Relaxed structures: Im-3m Nb(111) on P63/mcm Nb5N6(0001)

4 cells of Nb(111) on 3 of Nb5N6(0001), with [01-1] along [1-100]; the film is strained by −3.3% and −3.3% in the plane and +5.3% along its normal. The learned potential PET-MAD placed the film on the substrate, for up to three pairs of terminations. DFT then relaxed up to 6 Å on each side of the interface, with the rest of the substrate held and the rest of the film rigid, and the same atoms of each slab alone.

The interface (N54Nb97), relaxed in r2SCAN+rVV10:
151
Lattice="0 9.0062 0 -7.7996 -4.5031 0 0 0 40.96" pbc="T T F"
Nb -7.798 1.495 6.69
Nb -2.598 1.495 6.69
Nb -5.198 5.999 6.69
N -6.043 -1.56 7.58
N -3.425 0.042 7.588
N -6.124 1.511 7.585
N -0.924 1.511 7.585
N -3.443 2.943 7.58
N -6.025 4.545 7.588
N -0.826 4.545 7.588
N -3.524 6.014 7.585
N -0.843 7.446 7.58
Nb -6.983 -3.019 8.935
Nb -4.318 -1.452 8.936
Nb -6.891 -0.041 8.936
Nb -1.691 -0.041 8.936
Nb -4.383 1.484 8.935
Nb -6.918 3.052 8.936
Nb -1.718 3.052 8.936
Nb -4.291 4.462 8.936
Nb -1.783 5.987 8.935
N -6.072 -1.538 10.25
N -6.091 1.524 10.248
N -0.891 1.524 10.248
N -3.472 2.965 10.25
N -3.491 6.027 10.248
N -0.872 7.468 10.25
N -3.432 0.008 10.251
N -6.032 4.511 10.251
N -0.832 4.511 10.251
Nb -7.796 1.497 11.528
Nb -2.596 1.497 11.528
Nb -5.199 2.998 11.522
Nb 0 2.998 11.522
Nb -5.196 6 11.528
Nb -2.6 7.502 11.522
N -6.915 -2.971 12.798
N -4.315 -1.532 12.798
N -6.969 0 12.798
N -1.77 0 12.798
N -4.315 1.532 12.798
N -6.915 2.971 12.798
N -1.715 2.971 12.798
N -4.369 4.503 12.798
N -1.715 6.035 12.798
Nb -6.043 -1.461 14.129
Nb -3.513 0 14.129
Nb -6.043 1.461 14.129
Nb -0.843 1.461 14.129
Nb -3.443 3.042 14.129
Nb -6.113 4.503 14.129
Nb -0.913 4.503 14.129
Nb -3.443 5.964 14.129
Nb -0.843 7.545 14.129
N -6.915 -2.971 15.459
N -4.315 -1.532 15.459
N -6.969 0 15.459
N -1.77 0 15.459
N -4.315 1.532 15.459
N -6.915 2.971 15.459
N -1.715 2.971 15.459
N -4.369 4.503 15.459
N -1.715 6.035 15.459
Nb -2.597 -1.498 16.734
Nb -7.798 1.504 16.734
Nb -2.597 1.503 16.737
Nb -5.199 3.005 16.736
Nb -0.001 3 16.736
Nb -5.2 6.001 16.737
N -6.074 -1.513 17.974
N -3.453 0 17.973
N -6.074 1.513 17.972
N -0.875 1.517 17.97
N -3.48 2.98 17.982
N -6.05 4.504 17.97
N -0.835 4.504 17.979
N -3.482 6.032 17.978
N -0.874 7.493 17.966
Nb -6.949 -3.03 19.297
Nb -4.352 -1.471 19.326
Nb -6.899 0 19.326
Nb -1.706 -0.001 19.296
Nb -4.351 1.47 19.325
Nb -6.948 3.026 19.296
Nb -1.755 3.035 19.286
Nb -4.295 4.502 19.286
Nb -1.753 5.97 19.281
N -6.091 -1.543 20.609
N -3.428 0.001 20.612
N -6.085 1.535 20.612
N -0.898 1.554 20.61
N -6.006 4.503 20.61
N -0.898 7.453 20.613
N -3.467 3.002 20.681
N -0.869 4.503 20.678
N -3.466 6.003 20.677
Nb -5.29 -3.035 21.93
Nb -7.784 -1.596 21.93
Nb -2.535 -1.441 21.923
Nb -2.537 1.436 21.93
Nb -7.781 1.589 21.923
Nb -5.289 3.025 21.929
Nb -2.603 4.5 22.263
Nb -0.005 8.999 23.251
Nb -3.86 2.323 24.107
Nb -0.099 4.491 24.112
Nb -3.864 6.665 24.112
Nb -5.203 -0.001 24.334
Nb -1.271 6.807 24.548
Nb -1.266 2.172 24.562
Nb -5.287 4.494 24.562
Nb -6.515 -2.274 25.334
Nb -2.576 0.001 25.351
Nb -6.514 2.275 25.352
Nb -2.595 4.516 25.663
Nb -0.018 8.98 26.517
Nb -3.925 -2.251 26.718
Nb -7.79 -0.02 26.718
Nb -3.923 2.216 26.721
Nb -5.211 -0.016 27.544
Nb -1.294 2.185 27.583
Nb -5.263 4.477 27.583
Nb -1.308 6.745 27.584
Nb -6.525 -2.292 28.578
Nb -2.625 -0.04 28.578
Nb -6.525 2.211 28.578
Nb -2.625 4.463 28.578
Nb -3.926 2.21 29.563
Nb -0.026 4.461 29.563
Nb -3.926 6.713 29.563
Nb -0.026 8.964 29.563
Nb -5.227 -0.044 30.575
Nb -1.327 2.208 30.575
Nb -5.227 4.459 30.575
Nb -1.327 6.711 30.575
Nb -6.528 -2.293 31.53
Nb -2.628 -0.042 31.53
Nb -6.528 2.21 31.53
Nb -2.628 4.461 31.53
Nb -3.924 2.212 32.642
Nb -0.025 4.464 32.642
Nb -3.924 6.715 32.642
Nb -0.025 8.967 32.642
Nb -5.222 -0.042 33.505
Nb -1.323 2.209 33.505
Nb -5.222 4.461 33.505
Nb -1.323 6.712 33.505
Nb -6.529 -2.299 34.275
Nb -2.629 -0.048 34.275
Nb -6.529 2.204 34.275
Nb -2.629 4.455 34.275

The strained slab of Im-3m Nb(111) alone (Nb52), relaxed in r2SCAN+rVV10:
52
Lattice="0 9.0062 0 -7.7996 -4.5031 0 0 0 25.6" pbc="T T F"
Nb -6.483 -2.216 7.098
Nb -2.584 0.037 7.098
Nb -6.485 2.288 7.098
Nb -2.584 4.539 7.098
Nb -7.78 -4.46 7.875
Nb -3.88 -2.208 7.875
Nb -7.78 0.043 7.875
Nb -3.88 2.295 7.875
Nb -5.166 0.068 8.74
Nb -1.266 2.319 8.74
Nb -5.166 4.571 8.74
Nb -1.266 6.823 8.74
Nb -6.477 -2.204 9.832
Nb -2.578 0.048 9.832
Nb -6.478 2.3 9.832
Nb -2.577 4.551 9.832
Nb -7.782 -4.462 10.765
Nb -3.882 -2.21 10.766
Nb -7.781 0.041 10.766
Nb -3.882 2.293 10.766
Nb -5.184 0.037 11.807
Nb -1.284 2.288 11.807
Nb -5.184 4.54 11.806
Nb -1.284 6.791 11.807
Nb -6.508 -2.256 12.803
Nb -2.608 -0.004 12.803
Nb -6.508 2.248 12.803
Nb -2.608 4.499 12.803
Nb -3.909 -2.257 13.787
Nb -0.009 -0.006 13.787
Nb -3.909 2.246 13.787
Nb -0.009 4.497 13.787
Nb -5.21 -0.008 14.799
Nb -1.31 2.244 14.799
Nb -5.21 4.495 14.799
Nb -1.31 6.747 14.799
Nb -6.511 -2.257 15.755
Nb -2.611 -0.006 15.755
Nb -6.511 2.246 15.755
Nb -2.611 4.498 15.755
Nb -3.908 -2.255 16.867
Nb -0.008 -0.003 16.867
Nb -3.908 2.248 16.867
Nb -0.008 4.5 16.867
Nb -5.205 -0.006 17.73
Nb -1.306 2.245 17.73
Nb -5.205 4.497 17.73
Nb -1.306 6.749 17.73
Nb -6.512 -2.263 18.499
Nb -2.612 -0.012 18.499
Nb -6.512 2.24 18.499
Nb -2.612 4.491 18.499
